Relaxed structures: amorphous SiO2/HfO2 with an oxide layer of 75% Sn and 25% Tl

Each slab has the added oxide between SiO2 below and HfO2 above. Learned potentials melted, quenched and relaxed it. DFT then relaxed only its middle, for up to 12 steps.

A slab (Hf24O109Si24Sn6Tl2), relaxed in r2SCAN:
165
Lattice="10.5 0 0 0 10.5 0 0 0 29" pbc="T T F"
O 2.104 0.169 5.249
O 1.002 2.716 5.187
O 2.278 7.878 5.208
O 9.487 4.816 5.304
O 1.642 5.239 5.315
O 3.65 2.209 5.452
O 10.461 9.365 5.511
Si 0.465 4.179 5.729
Si 2.14 1.703 5.801
Si 1.547 9.244 5.79
O 4.192 6.049 5.894
Si 2.596 6.413 5.913
O 9.032 7.354 5.894
O 7.857 9.764 5.857
O 6.905 5.936 5.952
O 5.622 3.816 6.051
O 6.033 1.217 6.223
Si 8.516 5.862 6.165
Si 9.152 8.893 6.323
Si 4.952 2.414 6.399
Si 5.515 5.344 6.566
Si 6.982 0.121 6.926
O 0.287 3.91 7.319
O 2.01 1.713 7.437
O 1.738 9.137 7.394
O 2.138 6.531 7.468
O 8.753 5.523 7.729
O 6.092 9.52 7.756
O 8.085 0.843 7.909
O 4.447 2.524 7.95
O 9.304 9.105 7.958
O 5.449 5.414 8.202
O 3.814 0.083 8.317
Si 2.284 7.912 8.291
Si 9.769 4.477 8.419
Si 3.244 1.565 8.48
O 3.886 8.082 8.539
Si 4.805 9.402 8.727
Si 8.798 10.319 8.962
O 9.017 3.372 9.269
O 0.39 5.185 9.464
O 3.288 5.28 9.7
Si 4.915 5.496 9.741
O 1.618 7.481 9.693
O 9.677 0.868 9.849
O 2.577 1.825 9.889
O 7.811 9.621 10.04
Si 1.767 5.85 10.055
O 5.393 6.951 10.223
O 5.049 9.458 10.335
Si 8.934 2.232 10.405
O 7.317 2.03 10.568
O 5.684 4.632 10.931
O 4.623 1.834 11.343
Si 5.252 8.133 11.273
Si 2.994 1.781 11.454
Si 7.494 9.688 11.64
Si 6.178 1.819 11.733
O 1.739 5.888 11.655
O 9.641 2.626 11.823
Tl 9.838 7.226 11.824
O 8.238 4.72 11.982
O 6.684 8.318 12.001
O 2.522 0.371 12.136
O 2.243 3.022 12.109
O 6.529 0.339 12.257
Si 6.622 4.56 12.305
O 4.074 7.823 12.338
O 8.892 9.761 12.403
O 6.392 3.019 12.8
Si 9.313 3.833 12.885
Sn 2.102 4.676 13.164
O 0.097 4.739 13.398
O 6.434 5.573 13.541
Sn 1.72 10.259 13.797
Si 3.666 7.631 13.89
O 0.37 8.673 13.952
O 3.614 3.987 14.229
O 2.509 6.504 14.196
O 8.676 3.438 14.321
O 0.089 0.723 14.422
Hf 8.898 9.916 14.412
O 3.216 9.074 14.514
O 7.878 8.2 14.736
O 7.534 0.7 14.902
O 4.874 7.174 14.877
Hf 6.985 6.574 15.191
O 2.572 0.925 15.28
O 1.125 3.087 15.362
Tl 0.309 7.333 15.648
O 9 5.909 15.692
Hf 3.196 2.921 15.802
Sn 9.911 4.05 15.837
O 4.959 1.637 16.212
O 9.748 9.796 16.329
Sn 7.243 1.88 16.384
Hf 0.573 1.162 16.464
O 9.328 2.273 16.633
Hf 3.867 6.446 16.585
Sn 3.936 10.372 16.583
O 3.067 4.673 16.844
O 2.068 7.313 16.864
O 5.931 6.203 16.976
O 6.83 3.64 17.125
O 5.197 8.972 17.069
O 2.139 9.939 17.405
O 2.114 2.223 17.53
O 0.253 4.798 17.539
O 7.433 0.511 17.905
O 7.926 7.969 17.96
Hf 9.151 9.61 18.146
O 0.064 0.568 18.415
O 10.468 7.96 18.353
O 3.934 7.14 18.506
Hf 6.038 7.728 18.574
O 4.111 0.603 18.666
Hf 2.144 4.154 18.837
Sn 9.501 6.128 18.757
Hf 5.99 4.26 18.884
Hf 2.017 7.819 18.917
O 4.112 3.975 18.97
Hf 2.071 0.786 19.19
Hf 5.947 0.687 19.306
O 1.439 5.965 19.616
O 6.406 6.037 19.667
O 6.455 2.539 19.756
O 1.436 2.602 19.834
O 6.348 9.336 19.786
O 1.593 9.479 19.872
O 7.951 0.748 21.416
O 2.704 0.752 21.427
O 2.707 4.249 21.434
O 7.954 4.255 21.418
O 2.704 7.745 21.427
O 7.953 7.746 21.422
O 5.425 0.74 21.616
O 0.18 0.75 21.617
O 0.181 4.247 21.622
O 5.43 4.243 21.625
O 0.179 7.748 21.616
O 5.428 7.741 21.622
Hf 1.298 2.498 21.916
Hf 6.541 2.492 21.899
Hf 1.298 5.998 21.913
Hf 6.547 5.993 21.91
Hf 1.296 9.498 21.907
Hf 6.542 9.493 21.905
Hf 3.96 0.74 23.012
Hf 9.207 0.747 23.001
Hf 3.963 4.24 23.017
Hf 9.208 4.247 23.004
Hf 3.96 7.739 23.013
Hf 9.211 7.747 23.004
O 2.668 2.492 23.391
O 5.112 2.487 23.435
O 7.916 2.499 23.367
O 10.356 2.496 23.437
O 2.668 5.999 23.389
O 5.112 5.989 23.44
O 7.918 5.998 23.383
O 10.357 5.999 23.431
O 2.668 9.497 23.379
O 5.111 9.489 23.438
O 7.916 9.503 23.373
O 10.357 9.497 23.43

A slab (Hf24O109Si24Sn6Tl2), relaxed in r2SCAN:
165
Lattice="10.5 0 0 0 10.5 0 0 0 29" pbc="T T F"
O 3.56 4.599 5.058
O 1.228 3.155 5.261
O 6.222 5.467 5.312
O 5.62 2.829 5.384
O 1.014 5.761 5.411
O 0.452 0.403 5.655
Si 5.069 4.354 5.704
Si 2.032 4.522 5.709
O 8.871 6.285 5.725
O 6.392 0.08 5.769
O 6.923 8.059 5.833
O 0.21 8.219 5.915
Si 7.275 6.494 6.067
Si 0.953 1.858 6.222
Si 10.4 6.647 6.212
Si 6.131 1.59 6.336
Si 7.186 9.444 6.648
Si 10.399 9.663 6.588
O 2.431 1.623 6.831
O 8.786 9.761 6.758
O 7.603 1.926 6.895
O 10.278 2.245 7.276
O 4.848 4.446 7.311
O 2.263 4.556 7.321
O 5.017 1.381 7.489
O 8.531 4.134 7.651
O 7.056 6.276 7.658
Si 8.781 2.547 7.783
O 0.083 6.417 7.822
Si 3.51 1.493 8.023
O 0.661 9.747 8.033
O 6.623 9.384 8.183
Si 3.548 4.322 8.28
Si 7.683 5.137 8.589
O 3.064 0.186 8.832
O 3.448 2.837 8.928
O 8.912 8.273 9.118
Si 9.808 6.909 9.165
Si 1.574 10.211 9.307
O 8.571 2.276 9.367
O 6.702 4.208 9.486
Si 7.443 8.896 9.53
O 3.663 5.241 9.611
O 8.727 5.799 9.627
O 0.71 0.873 10.057
O 0.498 6.895 10.215
Si 7.533 3.08 10.342
O 1.887 9.102 10.45
O 7.635 10.206 10.424
O 6.652 7.824 10.467
O 6.534 2.032 10.991
Si 3.764 5.231 11.244
O 8.291 3.868 11.509
Si 6.848 0.55 11.56
Si 0.87 1.267 11.63
O 4.864 6.357 11.64
O 2.273 2.072 11.734
Si 0.848 6.435 11.702
O 2.258 5.646 11.776
Si 6.226 7.181 11.897
O 5.397 0.042 11.967
O 4.178 3.936 12.114
Si 1.834 9.102 12.088
O 10.134 2.125 12.213
O 10.132 5.576 12.297
O 7.464 6.21 12.443
Si 8.609 5.067 12.512
O 0.985 10.405 12.543
O 1.004 7.776 12.597
O 7.897 0.592 12.809
O 3.255 8.966 12.796
O 6.015 8.148 13.178
Sn 3.172 2.716 13.324
Sn 4.891 9.81 13.706
Sn 9.857 2.785 14.021
O 8.684 4.373 13.999
O 3.494 0.906 14.292
O 1.269 3.233 14.335
Si 7.858 0.348 14.412
Tl 2.92 6.871 14.505
O 8.67 9.491 14.812
O 6.313 0.254 14.858
O 3.726 3.681 15.005
O 8.71 1.598 15.114
Tl 6.509 6.494 15.078
O 4.116 9.016 15.404
O 1.13 8.95 15.5
Sn 2.599 10.272 15.811
Hf 2.264 3.528 16.214
Sn 9.799 8.739 16.197
O 1.401 1.444 16.257
O 1.181 5.165 16.334
O 8.451 7.257 16.48
O 2.932 10.312 17.678
O 9.76 10.267 17.707
O 3.2 4.864 17.833
O 6.389 5.059 17.933
O 0.083 7.854 17.872
O 6.407 2.272 18.033
O 2.967 2.351 17.975
Hf 1.25 6.137 18.043
O 2.989 7.423 18.036
O 6.442 10.334 18.004
O 9.896 2.332 18.123
O 6.28 7.546 18.112
O 9.802 5.319 18.191
Sn 8.034 6.273 18.202
Hf 4.736 0.98 18.338
Hf 1.089 1.119 18.271
Hf 8.13 1.045 18.355
Hf 4.691 6.23 18.448
Hf 6.434 3.667 19.522
Hf 2.868 8.829 19.466
Hf 6.433 8.947 19.517
Hf 10.008 8.88 19.535
Hf 2.983 3.655 19.566
Hf 9.881 3.788 19.561
O 1.262 4.764 19.582
O 1.184 10.08 19.599
O 4.595 10.03 19.693
O 8.085 4.792 19.822
O 8.294 7.558 19.822
O 8.244 10.085 19.756
O 4.704 4.807 19.893
O 4.665 2.22 19.962
O 1.254 2.276 19.969
O 8.143 2.272 19.988
O 1.206 7.54 20.04
O 4.637 7.534 20.031
O 2.952 8.663 21.649
O 6.446 8.666 21.649
O 2.936 3.413 21.656
O 6.439 3.417 21.653
O 9.93 3.42 21.657
O 9.938 8.668 21.655
O 2.941 0.887 21.845
O 6.445 0.891 21.844
O 9.943 0.89 21.847
O 2.945 6.136 21.848
O 6.445 6.138 21.851
O 9.944 6.141 21.858
Hf 1.192 2.003 22.138
Hf 4.693 2.005 22.133
Hf 8.193 2.009 22.136
Hf 1.197 7.251 22.138
Hf 4.696 7.254 22.135
Hf 8.193 7.257 22.141
Hf 2.942 4.667 23.241
Hf 6.441 4.668 23.241
Hf 9.94 4.668 23.245
Hf 2.947 9.916 23.233
Hf 6.446 9.919 23.233
Hf 9.944 9.92 23.238
O 1.186 3.371 23.611
O 4.691 3.374 23.608
O 8.186 3.375 23.613
O 1.202 8.622 23.605
O 4.7 8.624 23.606
O 8.19 8.626 23.613
O 1.194 0.563 23.664
O 4.694 0.566 23.658
O 8.196 0.569 23.661
O 1.196 5.813 23.671
O 4.69 5.817 23.666
O 8.191 5.818 23.67

A slab (Hf24O109Si24Sn6Tl2), relaxed in r2SCAN:
165
Lattice="10.5 0 0 0 10.5 0 0 0 29" pbc="T T F"
O 8.038 7.598 5.129
O 1.297 8.131 5.215
O 9.515 9.741 5.152
O 1.614 5.299 5.332
O 1.598 0.231 5.379
O 8.597 4.931 5.515
O 2.584 2.646 5.629
O 6.602 9.758 5.608
Si 0.568 9.525 5.712
Si 8.099 9.102 5.759
O 4.185 0.449 6.09
O 0.085 3.268 6.127
Si 1.607 3.85 6.137
Si 8.619 6.443 6.093
Si 1.216 6.733 6.056
Si 2.69 1.112 6.212
O 10.165 6.702 6.495
Si 9.147 3.828 6.591
Si 5.559 10.349 6.748
O 7.977 2.748 6.756
O 0.426 9.484 7.339
O 2.138 6.81 7.391
O 8.351 9.051 7.371
O 6.371 1.012 7.495
O 7.773 6.522 7.466
O 2.039 4.202 7.655
O 2.243 1.185 7.781
O 9.152 0.88 7.956
Si 7.746 1.691 7.952
O 5.19 9.317 7.98
O 9.245 4.48 8.099
Si 9.56 9.828 8.127
Si 2.451 5.575 8.403
Si 8.066 5.465 8.646
O 4.051 5.562 8.649
O 6.657 4.666 8.726
Si 2.001 1.813 9.354
O 0.592 2.488 9.449
Si 5.536 8.76 9.448
Si 5.425 5.547 9.46
O 7.484 1.871 9.571
O 5.903 7.136 9.578
O 9.71 9.267 9.607
O 1.481 5.565 9.666
O 3.213 2.864 9.975
O 8.659 6.121 9.975
O 6.641 9.798 10.082
O 4.182 8.992 10.27
O 2.066 0.649 10.556
Si 7.187 0.709 10.696
O 4.971 4.748 10.826
Tl 9.785 2.98 11.221
Si 3.754 3.718 11.237
Si 1.616 5.991 11.194
O 2.425 7.357 11.156
Si 9.483 9.428 11.188
O 8.581 0.258 11.431
Si 9.051 6.495 11.485
Si 3.589 8.376 11.624
O 6.289 1.421 11.812
O 0.114 6.088 11.794
O 8.81 8.07 11.751
O 2.502 4.72 11.899
O 0.405 9.551 11.902
Si 1.706 0.027 11.999
O 8.054 5.666 12.402
O 4.773 7.614 12.398
O 4.264 2.828 12.506
O 2.935 9.58 12.479
Si 5.763 2.353 13.043
O 6.606 3.723 13.244
O 1.327 0.994 13.255
Si 7.333 5.079 13.725
O 2.244 6.798 13.733
O 0.515 3.827 13.823
Sn 4.547 6.758 14.129
Sn 2.075 4.839 14.194
O 5.891 1.471 14.401
O 6.397 6.225 14.386
O 9.059 10.165 14.515
O 3.95 4.899 14.649
O 8.466 4.91 14.845
Sn 0.295 0.498 14.881
O 8.684 2.174 15.107
Sn 7.458 0.598 15.335
Tl 8.623 7.686 15.255
O 3.926 8.126 15.382
Hf 9.825 3.652 15.456
Sn 2.029 7.654 15.568
O 0.971 9.306 15.827
O 0.827 2.093 15.92
O 1.096 5.767 15.864
O 6.7 9.379 15.941
O 7.499 1.033 17.416
O 10.008 3.99 17.473
O 10.071 0.39 17.631
O 2.132 7.503 17.621
O 4.815 3.986 17.692
O 7.293 4.001 17.741
O 7.361 7.232 17.702
O 4.878 7.271 17.697
O 10.143 7.48 17.732
O 2.093 0.435 17.84
O 4.993 0.461 17.754
O 1.99 3.921 17.817
Hf 5.952 9.032 17.779
Hf 0.86 2.125 18.025
Hf 0.782 5.674 17.997
Hf 5.97 2.277 18.098
Sn 6.028 5.633 18.13
Hf 0.735 9.258 18.102
Hf 8.64 0.495 19.128
Hf 3.51 0.418 19.242
Hf 8.664 3.95 19.226
Hf 8.696 7.441 19.207
Hf 3.403 3.944 19.254
Hf 3.455 7.41 19.252
O 9.8 2.229 19.373
O 9.793 5.644 19.409
O 4.52 9.126 19.377
O 7.251 9.306 19.376
O 4.538 2.221 19.525
O 9.755 9.248 19.51
O 4.537 5.667 19.596
O 2.003 5.768 19.642
O 2.044 2.191 19.715
O 7.249 2.194 19.694
O 7.302 5.679 19.743
O 2.007 9.127 19.698
O 3.158 0.451 21.348
O 3.156 3.95 21.35
O 3.159 7.45 21.346
O 8.409 0.45 21.352
O 8.408 3.95 21.354
O 8.41 7.449 21.352
O 0.63 0.45 21.54
O 5.88 0.451 21.544
O 5.878 3.948 21.544
O 0.628 3.951 21.544
O 5.882 7.449 21.543
O 0.629 7.451 21.543
Hf 1.744 2.202 21.831
Hf 6.996 2.2 21.836
Hf 1.744 5.702 21.83
Hf 6.995 5.698 21.834
Hf 1.746 9.2 21.829
Hf 6.996 9.2 21.834
Hf 4.408 0.448 22.934
Hf 9.661 0.449 22.935
Hf 4.407 3.948 22.934
Hf 9.658 3.949 22.938
Hf 4.409 7.449 22.931
Hf 9.659 7.45 22.936
O 3.113 2.202 23.306
O 8.365 2.202 23.311
O 3.112 5.705 23.305
O 8.363 5.701 23.31
O 3.114 9.203 23.303
O 8.364 9.203 23.309
O 0.306 2.198 23.358
O 5.555 2.199 23.361
O 0.306 5.7 23.359
O 5.553 5.698 23.356
O 0.307 9.2 23.357
O 5.555 9.198 23.357

A slab (Hf24O109Si24Sn6Tl2), relaxed in r2SCAN:
165
Lattice="10.5 0 0 0 10.5 0 0 0 29" pbc="T T F"
O 6.117 7.909 5.224
O 3.55 8.438 5.162
O 8.722 7.001 5.395
O 0.806 8.001 5.356
O 2.307 5.9 5.603
O 5.354 0.035 5.821
Si 2.321 7.546 5.784
Si 4.986 8.916 5.849
O 6.654 5.325 5.864
Si 7.18 6.887 5.954
O 6.625 2.439 6.226
Si 10.06 7.42 6.261
Si 6.469 0.862 6.746
O 7.717 10.283 6.69
O 0.992 3.598 6.797
Si 6.401 3.985 6.807
Si 1.484 5.181 6.852
O 0.138 6.085 7.021
O 9.618 8.591 7.312
O 4.889 4.062 7.376
O 7.299 7.582 7.44
O 2.421 7.739 7.399
O 4.834 8.659 7.455
Si 8.091 9.01 7.677
O 7.447 4.266 8.006
Si 1.266 2.675 8.132
O 2.571 5.163 8.078
O 0.709 1.144 8.245
Si 3.432 8.661 8.249
O 2.777 10.134 8.242
O 2.889 2.609 8.323
O 6.251 1.048 8.371
Si 3.678 4.028 8.443
Si 1.554 0.139 9.192
O 7.775 9.511 9.166
O 0.678 3.534 9.366
O 8.845 5.982 9.372
Si 7.846 4.694 9.511
Si 7.004 0.355 9.733
O 0.983 6.697 9.719
O 3.427 7.952 9.723
O 0.517 9.495 9.662
O 4.239 4.262 9.904
O 8.665 3.426 10.021
Si 10.055 6.317 10.4
O 2.17 0.829 10.496
Si 10.163 3.509 10.618
Si 2.255 7.198 10.616
Tl 6.173 7.685 10.619
O 8.107 0.988 10.741
O 6.752 5.098 10.663
O 5.834 10.328 10.707
O 9.623 7.687 11.166
Si 0.189 8.93 11.161
O 10.27 4.984 11.319
O 2.838 5.906 11.343
O 10.352 2.148 11.425
Si 3.541 4.455 11.36
O 2.582 3.194 11.653
O 1.62 8.293 11.658
Si 2.691 1.561 11.836
Si 9.27 1.041 11.928
O 10.022 10.098 12.013
O 4.224 1.157 12.078
Si 5.351 0.033 12.297
Si 6.328 4.787 12.259
O 4.748 4.512 12.383
O 7.066 3.417 12.563
O 4.907 9.012 12.718
O 1.895 1.098 13.138
O 6.442 0.557 13.306
O 6.549 6.08 13.271
O 8.919 1.382 13.449
O 0.471 3.636 13.849
O 3.378 6.593 14.034
Sn 7.265 2.215 14.099
Sn 4.955 7.748 14.269
Sn 1.734 2.377 14.604
O 9.2 6.246 14.819
O 3.531 3.119 14.91
O 8.073 3.839 15.034
Tl 9.405 9.198 15.066
Sn 10.003 4.497 15.308
Sn 7.337 5.85 15.299
O 6.565 7.743 15.453
O 5.902 2.068 15.578
Sn 2.378 7.002 15.71
Si 4.827 3.296 15.818
O 5.57 4.766 15.795
O 0.709 1.403 15.882
O 1.297 5.25 15.952
O 0.993 8.334 15.965
O 4.07 8.277 15.997
O 9.885 3.722 17.223
O 7.595 6.014 17.35
O 4.59 3.147 17.44
O 7.188 10.215 17.533
Hf 5.707 8.605 17.57
O 9.963 10.075 17.621
O 4.687 10.365 17.55
O 2.312 6.685 17.738
O 1.874 3.145 17.818
O 7.157 3.122 17.828
O 10.184 6.718 17.802
O 1.994 10.205 17.814
Hf 0.776 1.323 17.865
O 5.089 6.652 17.869
Hf 6.021 1.38 17.996
Hf 5.993 4.862 18.07
Hf 0.825 5.016 18.056
Hf 0.728 8.495 18.054
O 9.707 1.56 19.136
Hf 8.651 6.674 19.146
Hf 8.545 10.097 19.108
Hf 3.287 3.152 19.25
Hf 8.658 3.265 19.164
Hf 3.395 10.252 19.217
Hf 3.582 6.708 19.297
O 7.223 8.309 19.291
O 4.539 8.552 19.286
O 4.553 1.52 19.426
O 4.527 4.805 19.469
O 9.811 4.887 19.5
O 9.733 8.446 19.532
O 7.222 1.289 19.648
O 1.995 1.425 19.685
O 2.049 4.967 19.689
O 7.25 4.987 19.679
O 2.037 8.386 19.678
O 3.135 3.171 21.323
O 8.384 3.169 21.321
O 3.136 6.66 21.322
O 8.384 6.665 21.321
O 3.138 10.161 21.317
O 8.39 10.163 21.321
O 0.605 3.164 21.512
O 5.856 3.165 21.515
O 0.606 6.663 21.512
O 5.857 6.663 21.518
O 0.61 10.164 21.52
O 5.861 10.162 21.51
Hf 1.722 1.415 21.802
Hf 6.973 1.415 21.798
Hf 1.725 4.915 21.804
Hf 6.974 4.915 21.804
Hf 1.725 8.412 21.799
Hf 6.977 8.413 21.803
Hf 4.387 3.164 22.908
Hf 9.636 3.164 22.906
Hf 4.387 6.662 22.909
Hf 9.638 6.663 22.907
Hf 4.39 10.161 22.901
Hf 9.637 10.163 22.909
O 0.281 1.415 23.331
O 3.091 1.416 23.273
O 5.532 1.411 23.323
O 8.338 1.417 23.274
O 0.285 4.911 23.329
O 3.092 4.921 23.282
O 5.536 4.91 23.333
O 8.342 4.921 23.279
O 0.287 8.411 23.329
O 3.094 8.414 23.272
O 5.537 8.415 23.33
O 8.344 8.416 23.279

A slab (Hf24O109Si24Sn6Tl2), relaxed in r2SCAN:
165
Lattice="10.5 0 0 0 10.5 0 0 0 29" pbc="T T F"
O 10.174 3.996 5.091
O 0.719 6.55 5.158
O 10.313 9.225 5.251
O 7.575 3.194 5.392
O 9.475 1.37 5.482
O 2.319 4.42 5.469
O 6.128 1.006 5.568
O 4.923 3.544 5.743
Si 0.816 5 5.723
Si 9.132 2.937 5.799
Si 0.765 8.012 5.862
O 2.261 8.677 5.922
O 4.152 6.164 6.011
Si 10.264 0.127 6.135
Si 6.217 2.586 6.07
O 5.412 8.695 6.145
Si 3.755 4.588 6.242
O 3.888 0.28 6.322
O 1.303 0.606 6.351
Si 5.433 10.312 6.463
Si 2.505 10.096 6.724
Si 4.936 7.294 6.888
O 0.504 5.069 7.321
O 6.242 6.45 7.335
O 9.269 3.171 7.403
O 0.287 7.834 7.406
O 9.679 10.195 7.598
O 6.409 2.52 7.695
O 3.454 4.271 7.806
O 8.171 8.088 7.756
O 6.099 10.469 7.946
Si 9.75 4.507 8.188
O 4.032 7.667 8.192
Si 9.619 8.668 8.156
O 8.523 5.543 8.314
Si 7.463 6.754 8.328
O 2.544 9.824 8.316
Si 6.594 1.3 8.756
O 1.627 2.701 8.972
Si 2.732 3.875 9.136
Si 3.214 8.634 9.189
O 8.039 1.076 9.406
O 1.939 5.185 9.644
O 10.054 4.028 9.721
O 9.834 8.643 9.75
O 6.956 6.837 9.856
O 2.102 7.737 10.018
O 5.73 1.746 10.074
Si 0.585 2.855 10.216
O 3.769 3.363 10.202
O 3.989 9.329 10.421
O 10.321 1.477 10.461
O 6.077 4.404 10.64
Si 8.785 1.191 10.84
Si 2.156 6.276 10.777
Si 5.177 3.062 10.864
Si 6.758 5.81 11.085
O 3.662 6.098 11.322
Si 9.826 8.99 11.354
O 1.423 3.192 11.566
O 8.795 10.257 11.579
O 8.188 5.223 11.673
O 8.148 2.383 11.777
O 0.814 9.379 11.876
O 1.137 6.273 12.001
Sn 2.751 9.27 11.975
O 5.986 6.659 12.215
O 9.186 7.761 12.165
O 4.897 2.75 12.422
Si 8.24 3.779 12.639
O 3.223 0.494 12.728
Si 4.422 6.576 12.68
Sn 9.892 6.073 12.863
Sn 2.081 2.06 13.014
O 3.752 8.007 13.114
O 9.738 4.096 13.16
Tl 5.904 0.345 13.272
O 0.475 1.189 13.627
O 7.061 4.038 13.678
O 4.316 5.503 13.85
Sn 5.067 3.693 14.258
O 2.995 2.914 14.505
O 9.785 6.434 14.786
Si 10.221 0.963 15.026
O 9.554 9.952 15.011
O 8.952 1.97 15.107
O 5.904 2.064 15.068
O 7.481 7.637 16.108
O 4.495 4.111 16.164
Sn 8.533 5.958 16.176
O 0.73 1.161 16.297
Hf 7.466 2.425 16.276
Sn 8.232 9.4 16.329
O 7.217 4.513 16.473
Tl 3.48 7.343 16.457
Hf 2.619 3.118 16.582
O 6.894 0.306 16.721
O 1.042 4.273 16.67
O 3.775 1.853 17.827
O 8.976 2.305 17.908
Hf 5.399 4.48 18.036
O 9.39 5.923 17.955
O 9.297 9.758 17.951
O 6.398 2.564 18.121
O 4.395 9.547 18.088
O 3.225 4.256 18.181
Hf 5.444 0.696 18.275
Hf 0.156 0.916 18.315
O 4.814 6.289 18.274
O 1.291 2.553 18.615
Hf 0.647 4.734 18.597
O 1.687 6.469 18.636
O 1.509 10.173 19.015
O 7.247 7.879 19.257
O 7.104 4.6 19.373
O 7.006 0.591 19.625
Hf 8.03 2.652 19.609
Hf 3.031 2.774 19.701
Hf 3.264 5.957 19.674
Hf 8.294 6.236 19.703
Hf 3.221 9.566 19.675
Hf 8.336 9.447 19.756
O 4.209 0.845 20.13
O 9.584 0.896 20.115
O 4.55 4.174 20.135
O 9.576 4.288 20.056
O 1.875 4.397 20.24
O 9.586 7.825 20.248
O 3.942 7.802 20.251
O 3.164 2.578 21.814
O 8.414 2.58 21.819
O 3.155 6.064 21.817
O 8.405 6.064 21.819
O 3.162 9.568 21.816
O 8.414 9.568 21.817
O 0.438 2.57 22.009
O 5.689 2.573 22.011
O 0.432 6.066 22.013
O 5.681 6.072 22.018
O 0.438 9.565 22.005
O 5.684 9.569 22.012
Hf 4.574 0.823 22.3
Hf 9.825 0.817 22.299
Hf 4.568 4.321 22.304
Hf 9.815 4.317 22.304
Hf 4.568 7.819 22.304
Hf 9.82 7.815 22.301
Hf 1.905 2.569 23.396
Hf 7.156 2.572 23.401
Hf 1.9 6.065 23.401
Hf 7.152 6.07 23.404
Hf 1.904 9.565 23.396
Hf 7.154 9.569 23.398
O 0.757 0.815 23.824
O 3.196 0.821 23.765
O 6.008 0.821 23.827
O 8.447 0.822 23.765
O 0.75 4.316 23.83
O 3.192 4.318 23.775
O 6.001 4.321 23.833
O 8.442 4.321 23.78
O 0.753 7.818 23.829
O 3.192 7.817 23.771
O 6.003 7.824 23.834
O 8.444 7.817 23.77
